Relaxed structures from a DFT study of the aqueous cleavage of the Si-O bond of Si(OSiH3)2F-OSiH3 (a cluster model of SiO2) by water (helped by NH4⁺); 3 further explicit waters

They can include metastable forms and fragments. Learned potentials proposed many of the starting structures.

The reactants' complex (1 F, 21 H, 1 N, 7 O and 4 Si atoms, charge +1, singlet), relaxed in B3LYP-D4 in a continuum of water:
34
pbc="F F F"
F -1.661 -2.354 -2.103
Si -1.233 -1.048 -1.264
O -0.457 -0.088 -2.312
Si -0.533 1.421 -3.014
O -2.597 -0.407 -0.724
Si -3.497 0.626 0.197
O -0.25 -1.549 -0.098
Si 0.647 -2.738 0.621
O -0.41 1.576 0.332
N -0.344 0.347 2.842
O 2.444 -0.587 -2.177
O 2.423 -0.012 2.598
O 2.273 0.999 0.042
H -1.786 2.096 -2.616
H 0.647 2.201 -2.589
H -0.503 1.223 -4.48
H -3.326 2.016 -0.276
H -4.911 0.215 0.039
H -3.102 0.509 1.619
H 0.258 -4.054 0.061
H 2.08 -2.481 0.365
H 0.372 -2.699 2.074
H 0.558 1.459 0.174
H -0.561 2.531 0.306
H -0.595 0.955 3.628
H 0.674 0.1 2.891
H -0.918 -0.502 2.879
H -0.5 0.849 1.934
H 2.398 0.409 -0.744
H 2.736 -1.496 -2.007
H 2.467 0.278 1.655
H 2.845 -0.883 2.623
H 1.493 -0.66 -2.375
H 2.868 1.75 -0.101

The products' complex (1 F, 21 H, 1 N, 7 O and 4 Si atoms, charge +1, singlet), relaxed in B3LYP-D4 in a continuum of water:
34
pbc="F F F"
F -2.416 -1.374 -2.772
Si -1.291 -0.817 -1.763
O -1.328 0.785 -1.869
Si -0.789 2.265 -2.354
O 0.107 -1.426 -2.253
Si 1.406 -2.427 -2.39
O 1.38 0.599 0.442
Si 2.612 1.002 -0.585
O 0.528 -1.786 1.331
N -0.258 -0.338 3.625
O -0.594 1.836 1.826
O -2.818 0.336 1.355
O -1.652 -1.329 -0.271
H 0.073 2.838 -1.297
H -1.969 3.132 -2.566
H -0.02 2.128 -3.613
H 2.037 -2.187 -3.706
H 2.367 -2.127 -1.305
H 0.957 -3.835 -2.285
H 2.235 0.755 -1.999
H 2.862 2.448 -0.393
H 3.836 0.224 -0.271
H 0.985 -2.635 1.233
H -0.275 -1.828 0.762
H 0.054 -1.013 2.892
H -0.41 0.584 3.162
H 0.461 -0.252 4.352
H -1.132 -0.663 4.052
H -0.506 2.796 1.917
H 0.149 1.532 1.248
H -2.099 0.998 1.503
H 1.202 -0.339 0.714
H -2.154 -0.705 0.347
H -3.54 0.825 0.931

An intermediate (1 F, 21 H, 1 N, 7 O and 4 Si atoms, charge +1, singlet), relaxed in B3LYP-D4 in a continuum of water:
34
pbc="F F F"
F -0.802 -0.047 -2.745
Si -0.334 0.569 -1.201
O -1.78 1.334 -0.997
Si -3.2 1.408 -1.834
O -0.151 -0.972 -0.587
Si -0.133 -2.438 -1.374
O 1.006 1.297 -1.832
Si 1.714 1.37 -3.32
O 2.305 -1.299 3.249
N -0.375 -1.424 2.274
O -1.57 1.205 2.468
O 0.162 1.301 0.434
O 2.518 0.681 1.326
H -3.778 0.056 -2.023
H -4.131 2.227 -1.023
H -3.007 2.054 -3.155
H 0.212 -3.434 -0.331
H 0.897 -2.456 -2.436
H -1.461 -2.768 -1.939
H 2.072 0.017 -3.809
H 2.949 2.174 -3.167
H 0.822 2.031 -4.303
H 2.465 -0.999 4.159
H 2.864 -2.086 3.14
H -0.27 -1.313 1.247
H 0.569 -1.451 2.713
H -0.899 -0.6 2.617
H -0.889 -2.284 2.486
H -2.498 1.334 2.211
H -1.41 1.848 3.178
H -0.504 1.315 1.176
H 1.072 1.048 0.802
H 3.065 0.344 0.6
H 2.5 -0.042 1.997

An intermediate (1 F, 21 H, 1 N, 7 O and 4 Si atoms, charge +1, singlet), relaxed in B3LYP-D4 in a continuum of water:
34
pbc="F F F"
F -1.934 -1.71 -1.372
Si -1.22 -0.652 -0.173
O -2.606 0.268 -0.15
Si -4.05 0.275 -0.938
O 0.005 -0.272 -1.256
Si 0.409 -0.947 -2.717
O -0.494 0.405 1.045
Si -1.296 1.54 1.946
O 1.851 -0.158 1.845
N 1.483 2.096 -0.883
O 3.702 0.594 0.139
O 1.375 -2.647 1.905
O -1.032 -1.978 0.846
H -4.817 1.431 -0.415
H -3.863 0.442 -2.4
H -4.816 -0.968 -0.679
H -0.621 -0.688 -3.748
H 0.654 -2.402 -2.589
H 1.669 -0.274 -3.119
H -1.716 2.707 1.135
H -0.312 2.011 2.955
H -2.464 0.974 2.661
H 2.574 0.086 1.186
H 0.927 0.127 1.476
H 1.6 2.519 -1.81
H 2.394 1.722 -0.55
H 1.141 2.809 -0.23
H 0.814 1.297 -0.938
H 4.496 0.97 0.552
H 4.023 -0.089 -0.472
H 1.787 -1.186 1.921
H 1.275 -3.011 2.798
H -1.39 -2.792 0.463
H 0.454 -2.501 1.566

An intermediate (1 F, 21 H, 1 N, 7 O and 4 Si atoms, charge +1, singlet), relaxed in B3LYP-D4 in a continuum of water:
34
pbc="F F F"
F -0.164 1.492 1.754
Si -0.434 0.89 0.214
O -0.789 2.34 -0.47
Si -0.78 3.942 -0.067
O 1.107 0.312 0.06
Si 2.211 0.11 -1.162
O -0.81 0.196 -1.602
Si -1.373 1.133 -2.892
O -0.795 -2.317 -1.772
N 1.857 -0.572 2.736
O 0.559 -3.171 0.388
O -0.59 -1.942 2.588
O -1.614 -0.13 0.779
H 0.568 4.348 0.396
H -1.138 4.691 -1.292
H -1.776 4.214 0.996
H 2.169 1.273 -2.078
H 3.537 0.02 -0.511
H 1.943 -1.134 -1.917
H -1.568 0.159 -3.992
H -0.359 2.131 -3.277
H -2.662 1.767 -2.551
H -1.697 -2.67 -1.724
H -0.323 -2.671 -0.966
H 2.671 -1.195 2.765
H 1.959 0.154 3.453
H 0.982 -1.119 2.894
H 1.782 -0.134 1.8
H 0.608 -4.134 0.48
H 0.139 -2.85 1.22
H -0.812 -0.844 -1.705
H -1.13 -1.297 2.076
H -2.101 -0.654 0.127
H -1.176 -2.335 3.252
